Relaxed point defects in Te2Sn3PbZn14Mg4O32 (C2)

Each is one defect in a periodic cell, named by the atoms that it adds and removes. Nearby atoms may have rearranged, and its site needn't be the most stable one. Unless it was free, the lattice is the bulk crystal's, which may come from another functional.

Li in place of one Zn atom (LiMg8O64Pb2Sn6Te4Zn27, charge +1), loosely relaxed in r2SCAN:
112
Lattice="0 -12.082 0 -6.1129 -6.041 -8.6307 6.1557 -6.041 -8.6228" pbc="T T T"
O 0.11 -22.647 -15.304
O 0.27 -16.562 -15.263
O 0.175 -19.624 -15.07
O 0.152 -13.616 -14.873
Zn -1.47 -16.588 -14.093
Zn -1.496 -10.605 -14.105
O 1.577 -18.228 -13.018
O 1.462 -12.285 -12.955
O 1.615 -9.091 -12.972
Pb -0.012 -19.824 -12.913
Mg 3.093 -19.711 -12.879
O -1.508 -18.175 -12.881
O 1.445 -14.954 -12.927
O -1.371 -14.916 -12.916
Mg -3.001 -13.591 -12.879
Te 0.05 -13.604 -12.94
O -1.342 -12.25 -12.892
O -1.64 -9.136 -12.788
Zn 1.564 -16.654 -11.762
Zn 1.547 -10.631 -11.777
O -0.019 -13.618 -10.998
O 3.123 -19.649 -10.871
O -2.956 -19.539 -10.93
O 3.149 -13.604 -10.888
O -0.15 -19.606 -10.762
Zn 4.438 -18.152 -10.772
Sn -1.613 -18.077 -10.792
Zn 4.446 -15.216 -10.834
O -2.959 -13.43 -10.848
Sn 4.481 -12.104 -10.783
O 3.13 -16.656 -10.675
O -2.971 -16.572 -10.669
O -0.124 -16.621 -10.687
Zn -1.706 -15.007 -10.703
Zn -1.467 -12.192 -10.708
Zn -1.761 -9.026 -10.71
Zn 4.478 -8.973 -10.72
O -0.151 -10.603 -10.562
O 3.138 -10.597 -10.648
O -3.578 -10.131 -10.327
Li -4.592 -7.399 -9.941
Zn -4.561 -13.618 -9.752
Zn 1.572 -7.513 -9.755
Zn 1.57 -13.609 -9.745
O -4.332 -9.353 -9.245
O -1.494 -17.986 -8.7
Mg 3.091 -16.561 -8.677
O -1.512 -15.155 -8.654
O 4.656 -11.967 -8.702
O 4.758 -9.119 -8.655
O 1.536 -17.988 -8.556
O -4.713 -17.925 -8.606
O 4.739 -17.947 -8.628
Te -6.108 -16.616 -8.628
Mg -3.059 -16.569 -8.578
Sn 0.016 -16.507 -8.62
O -4.701 -15.261 -8.604
O 4.74 -15.282 -8.647
O 1.547 -15.164 -8.588
O -1.358 -11.934 -8.632
O 1.449 -11.9 -8.622
Te 0.059 -10.56 -8.608
Mg 3.138 -10.489 -8.577
O -1.403 -9.275 -8.626
O 1.45 -9.236 -8.633
O -4.564 -11.994 -8.533
Mg -2.926 -10.676 -8.49
Zn 4.599 -13.61 -7.516
Zn -1.525 -7.52 -7.514
Zn 4.661 -7.527 -7.49
Zn -1.497 -13.636 -7.433
O 0.128 -10.565 -6.686
O -3.083 -16.671 -6.576
O 0.164 -16.642 -6.555
O 3.017 -16.62 -6.587
O 3.091 -10.561 -6.59
Zn 1.732 -15.006 -6.542
Sn -4.515 -12.135 -6.45
O -3.128 -10.636 -6.537
O 0.206 -7.538 -6.464
Zn -4.376 -6.09 -6.545
Sn 1.658 -6.026 -6.488
Zn -4.401 -15.235 -6.406
O -3.136 -13.606 -6.368
O 3.07 -13.579 -6.357
Zn 1.799 -12.067 -6.45
Zn 1.781 -9.127 -6.392
O -3.121 -7.636 -6.427
O 3.044 -7.508 -6.361
O 0.11 -13.561 -6.266
Zn -4.4 -9.088 -6.335
Zn -1.479 -10.626 -5.452
Zn -1.528 -4.528 -5.467
O 1.405 -14.906 -4.372
O 1.399 -12.233 -4.353
Mg -3.055 -7.61 -4.374
O 1.603 -6.081 -4.393
O -1.406 -14.938 -4.338
Te -0.014 -13.576 -4.33
Mg 3.05 -13.629 -4.333
O -1.442 -12.266 -4.341
O -1.597 -9.071 -4.279
O 1.662 -9.036 -4.322
Pb 0.015 -7.697 -4.306
O -1.577 -6.139 -4.24
Zn 1.324 -4.469 -3.307
Zn 1.525 -10.624 -3.137
O -0.125 -13.573 -2.432
O -0.164 -7.522 -2.161
O -0.227 -4.582 -2.119
O -0.087 -10.568 -1.939
Sn 0.04 -4.504 -0.079

Li in place of one Zn atom (LiMg8O64Pb2Sn6Te4Zn27, atomic moments summing to 0.9 μB), loosely relaxed in r2SCAN:
112
Lattice="0 -12.082 0 -6.1129 -6.041 -8.6307 6.1557 -6.041 -8.6228" pbc="T T T"
O 0.134 -22.682 -15.324
O 0.196 -16.621 -15.182
O 0.267 -19.633 -15.091
O 0.134 -13.583 -14.877
Zn -1.484 -16.619 -14.089
Zn -1.479 -10.608 -14.123
O 1.652 -21.156 -12.982
Pb 0.025 -19.78 -12.983
O 1.613 -18.195 -13.03
O 1.439 -14.929 -12.958
O 1.439 -12.268 -12.954
Mg 3.106 -19.686 -12.897
O -1.555 -18.198 -12.853
O -1.38 -14.935 -12.93
Mg -3.024 -13.647 -12.899
Te 0.029 -13.603 -12.945
O -1.382 -12.266 -12.939
O -1.598 -9.075 -12.902
Zn 1.56 -16.61 -11.811
Zn 1.557 -10.615 -11.782
O -0.075 -13.582 -11.008
O -2.983 -19.605 -10.878
O 3.124 -19.612 -10.876
O -3.02 -13.577 -10.879
O 3.153 -13.564 -10.889
O -0.158 -19.627 -10.806
Sn -1.604 -18.12 -10.778
Zn 4.428 -18.114 -10.789
Zn 4.437 -15.17 -10.796
Zn -1.718 -12.078 -10.794
Sn 4.529 -12.073 -10.759
Zn -1.699 -9.133 -10.838
O -2.965 -16.626 -10.667
O -0.124 -16.635 -10.698
O 3.118 -16.631 -10.687
Zn -1.689 -15.016 -10.71
O -3.01 -10.584 -10.689
O 3.159 -10.576 -10.675
Zn 4.451 -8.977 -10.704
O -0.068 -10.584 -10.57
Zn 1.542 -13.579 -9.779
Zn -4.611 -7.538 -9.775
Zn 1.557 -7.538 -9.757
Zn -4.58 -13.582 -9.731
O -1.489 -17.989 -8.698
Mg 3.097 -16.549 -8.68
O 4.744 -15.311 -8.674
O -1.501 -15.154 -8.654
O 4.641 -11.906 -8.716
Mg -3.057 -10.51 -8.684
O 1.534 -17.989 -8.557
O 4.747 -17.97 -8.646
O -4.704 -17.949 -8.62
Mg -3.044 -16.555 -8.581
Te 6.144 -16.605 -8.634
Sn 0.023 -16.5 -8.634
O -4.689 -15.291 -8.631
O 1.549 -15.153 -8.606
O -4.586 -11.943 -8.566
O -1.388 -11.905 -8.646
O 1.433 -11.909 -8.618
Te 0.023 -10.572 -8.637
Mg 3.106 -10.524 -8.585
Sn 6.145 -10.474 -8.625
O -1.39 -9.238 -8.642
O 1.439 -9.239 -8.613
O -4.597 -9.117 -8.613
O 4.626 -9.103 -8.644
Zn -1.49 -13.576 -7.487
Li 4.638 -13.578 -7.532
Zn -1.527 -7.538 -7.516
Zn 4.65 -7.533 -7.486
O 0.117 -10.591 -6.694
O -3.087 -16.616 -6.574
O 0.172 -16.623 -6.563
O 3.012 -16.616 -6.593
Zn 1.74 -15.009 -6.552
O -3.119 -10.582 -6.6
O 3.039 -10.6 -6.563
Zn -4.416 -8.981 -6.556
Sn -4.485 -12.08 -6.488
Zn 1.752 -12.095 -6.478
O 0.198 -7.539 -6.474
Zn -4.387 -6.028 -6.475
Sn 1.648 -6.031 -6.481
Zn -4.407 -15.157 -6.444
O -3.091 -13.56 -6.376
O 3.023 -13.561 -6.364
Zn 1.732 -9.13 -6.436
O -3.087 -7.533 -6.385
O 3.019 -7.531 -6.378
O 0.109 -13.58 -6.255
Zn -1.518 -10.621 -5.48
Zn -1.524 -4.52 -5.451
Mg 3.054 -13.645 -4.357
O 1.628 -9.075 -4.367
Mg -3.069 -7.605 -4.36
O 1.587 -6.123 -4.411
O -1.402 -14.93 -4.301
O 1.412 -14.934 -4.331
Te 0.005 -13.601 -4.318
O -1.402 -12.266 -4.306
O 1.411 -12.263 -4.323
O -1.606 -9.076 -4.266
Pb 0.003 -7.698 -4.305
O -1.564 -6.118 -4.223
Zn 1.534 -4.523 -3.174
Zn 1.535 -10.62 -3.147
O -0.098 -13.586 -2.383
O -0.174 -7.543 -2.159
O -0.142 -4.537 -2.084
O -0.078 -10.615 -1.955

Li in place of one Zn atom (LiMg16O128Pb4Sn12Te8Zn55, charge -1), relaxed in r2SCAN:
224
Lattice="0.0214 -12.082 -8.6268 -0.0214 -12.082 8.6268 -12.2472 0 -8.6347" pbc="T T T"
O -12.127 -10.583 -15.328
Zn -10.488 -12.074 -15.113
O -12.136 -13.585 -14.882
O -10.83 -14.932 -12.962
Mg -9.185 -13.646 -12.996
O -10.829 -12.264 -12.957
O -10.624 -9.073 -12.991
O -7.684 -12.162 -12.853
Zn -10.713 -16.608 -11.806
Zn -10.716 -10.617 -11.779
O -9.124 -13.561 -10.889
O -9.151 -7.545 -10.884
Zn -7.842 -15.175 -10.834
O -6.307 -13.582 -10.782
Sn -7.747 -12.073 -10.779
O -9.153 -16.621 -10.683
O -9.114 -10.585 -10.662
O -6.276 -10.588 -10.698
Zn -7.818 -8.976 -10.708
Zn -10.741 -13.578 -9.779
Zn -4.555 -13.57 -9.762
Zn -10.709 -7.535 -9.752
Zn -10.712 -19.639 -9.742
Mg -9.19 -16.551 -8.684
O -7.634 -11.947 -8.701
Mg -3.044 -10.552 -8.719
Mg -9.187 -4.469 -8.688
O -10.83 -21.32 -8.604
O -10.734 -17.99 -8.563
O -7.525 -17.947 -8.645
Te -6.113 -16.608 -8.629
O -7.531 -15.281 -8.642
O -4.704 -15.28 -8.608
O -10.727 -15.153 -8.611
O -10.838 -11.906 -8.621
O -1.387 -11.899 -8.629
Mg -9.176 -10.513 -8.577
Sn -6.113 -10.465 -8.632
O -10.833 -9.237 -8.622
O -7.639 -9.112 -8.65
O -4.597 -9.113 -8.601
O -10.73 -5.907 -8.561
O -7.523 -5.867 -8.647
Sn -12.245 -4.416 -8.638
O -10.719 -3.069 -8.614
O -4.621 -11.955 -8.549
Zn -7.63 -19.617 -7.482
Zn -7.652 -13.577 -7.516
Zn -1.49 -13.545 -7.501
Zn -7.621 -7.537 -7.482
O -6.029 -16.626 -6.691
O -12.16 -10.578 -6.7
O -6.023 -4.544 -6.696
O -9.203 -22.666 -6.58
O -12.104 -16.637 -6.57
O -9.257 -16.625 -6.602
O -3.074 -16.626 -6.575
O -9.21 -10.585 -6.58
O -5.971 -10.593 -6.56
O -3.124 -10.587 -6.602
Zn -4.396 -8.974 -6.562
O -12.096 -4.552 -6.568
O -9.252 -4.543 -6.604
Zn -10.543 -2.928 -6.562
O -12.074 -19.615 -6.477
Sn -10.622 -18.114 -6.487
Zn -4.369 -18.118 -6.47
Zn -10.549 -15.008 -6.546
O -5.936 -13.581 -6.47
Zn -10.507 -12.081 -6.462
Sn -4.486 -12.073 -6.483
O -12.066 -7.536 -6.478
Sn -10.617 -6.032 -6.486
Zn -4.365 -6.037 -6.47
Zn -10.529 -21.227 -6.441
O -9.249 -19.604 -6.377
Zn -4.381 -15.177 -6.43
O -9.203 -13.582 -6.382
O -3.109 -13.561 -6.373
Zn -10.521 -9.14 -6.428
O -9.242 -7.521 -6.377
O -3.071 -7.539 -6.376
O -9.212 -1.498 -6.383
O -6.027 -19.62 -6.255
O -12.143 -13.58 -6.255
O -6.02 -7.538 -6.251
Zn -7.649 -22.65 -5.456
Zn -7.652 -16.658 -5.49
Zn -1.513 -16.608 -5.455
Zn -7.652 -10.566 -5.456
Zn -1.506 -10.617 -5.506
Zn -7.646 -4.573 -5.491
Mg -3.068 -19.695 -4.363
O -10.682 -18.202 -4.412
O -4.508 -15.117 -4.358
O -10.849 -14.932 -4.352
Mg -9.212 -13.649 -4.365
O -4.55 -12.162 -4.406
O -10.635 -9.075 -4.363
Mg -3.067 -7.605 -4.363
O -10.678 -6.119 -4.412
O -4.511 -3.032 -4.368
O -7.534 -20.972 -4.304
O -4.721 -20.973 -4.34
Mg -9.18 -19.691 -4.274
Te -6.123 -19.645 -4.319
O -7.534 -18.306 -4.309
O -4.715 -18.305 -4.328
O -7.74 -15.117 -4.274
O -1.398 -14.932 -4.297
Pb -6.124 -13.741 -4.317
Mg -3.042 -13.648 -4.271
Te 0.009 -13.6 -4.316
O -10.842 -12.263 -4.327
O -1.4 -12.263 -4.306
O -1.604 -9.078 -4.276
O -7.528 -8.887 -4.302
O -4.713 -8.888 -4.331
Pb -12.254 -7.705 -4.316
Pb 0.007 -7.695 -4.314
Mg -9.177 -7.607 -4.27
Te -6.12 -7.556 -4.316
O -7.532 -6.221 -4.307
O -4.713 -6.219 -4.323
O -7.741 -3.031 -4.278
Pb -6.119 -1.655 -4.313
O -1.561 -18.203 -4.224
O -7.697 -12.163 -4.226
O -1.565 -6.119 -4.224
Zn -4.579 -22.657 -3.16
Zn -10.736 -16.59 -3.187
Zn -4.597 -10.564 -3.179
Zn -4.595 -16.662 -3.144
Zn -10.746 -10.623 -3.138
Zn -4.586 -4.56 -3.138
O -6.224 -19.622 -2.384
O -0.094 -13.581 -2.38
O -6.223 -7.54 -2.381
O -2.994 -19.615 -2.266
O -9.132 -13.565 -2.259
O -3.039 -13.583 -2.255
O -9.173 -7.538 -2.254
O -2.998 -7.516 -2.258
O -3.064 -1.495 -2.254
Zn -1.74 -21.306 -2.24
O -0.167 -19.612 -2.16
Zn -7.879 -18.121 -2.167
Zn -7.866 -15.18 -2.206
O -6.31 -13.577 -2.159
Sn -7.764 -12.073 -2.152
Zn -1.745 -12.078 -2.162
Zn -1.729 -9.135 -2.205
O -0.18 -7.536 -2.156
Zn -7.88 -6.034 -2.163
Sn -1.625 -6.017 -2.151
O -3.063 -22.679 -2.053
Sn -1.627 -18.13 -2.145
O -9.175 -16.628 -2.06
O -0.151 -16.633 -2.066
Zn -1.706 -15.016 -2.076
O -6.28 -10.593 -2.071
O -3.04 -10.583 -2.052
Zn -7.843 -8.97 -2.082
O -0.138 -4.556 -2.062
O -2.989 -16.632 -2.032
O -9.121 -10.581 -2.038
O -2.987 -4.536 -2.023
Zn -1.719 -2.852 -2.046
O -6.221 -16.623 -1.942
O -0.09 -10.581 -1.936
O -6.221 -4.542 -1.939
Zn -4.609 -19.636 -1.16
Zn -10.775 -13.571 -1.17
Zn -4.616 -7.531 -1.153
Zn -4.593 -13.579 -1.119
O -1.514 -17.992 -0.071
O -7.646 -11.946 -0.077
Mg -3.073 -10.511 -0.053
O -1.51 -5.907 -0.07
Te -0.014 -22.66 -0.02
O -1.42 -21.321 -0.011
O -4.723 -17.952 0.006
Te -6.131 -16.612 -0.005
Sn -0.003 -16.506 0.001
O -7.547 -15.281 -0.019
O -4.716 -15.282 0.008
O -1.522 -15.149 -0.019
O -10.852 -11.907 0.001
O -1.41 -11.907 -0.014
Te -0.002 -10.568 0.002
Mg -9.202 -10.511 0.046
Sn -6.134 -10.46 -0.005
O -1.416 -9.236 -0.016
O -7.657 -9.11 -0.027
O -4.611 -9.109 0.016
O -4.725 -5.867 0.013
O -1.52 -3.072 -0.003
Mg -3.057 -16.555 0.051
O -4.622 -11.947 0.064
Mg -3.057 -4.463 0.051
Zn -1.54 -19.638 1.104
Zn -7.676 -13.576 1.112
Zn -1.538 -7.535 1.118
Zn -1.5 -13.575 1.168
O -3.092 -16.628 2.046
O -3.141 -10.586 2.027
O -5.961 -13.579 2.148
Sn -4.507 -12.075 2.142
O -5.989 -10.59 2.058
Zn -4.426 -8.975 2.076
Zn -4.395 -15.177 2.205
O -3.098 -7.539 2.246
O -3.134 -13.56 2.252
Zn -1.539 -16.592 3.181
Zn -1.537 -10.649 3.16
O -4.591 -12.156 4.208
O -1.423 -14.932 4.321
Te -0.024 -13.591 4.331
O -1.418 -12.273 4.306
O -1.623 -9.071 4.331
Mg -3.055 -13.608 4.399
O -0.092 -13.623 6.244
Li -1.821 -12.083 6.474
O -0.086 -10.536 6.692
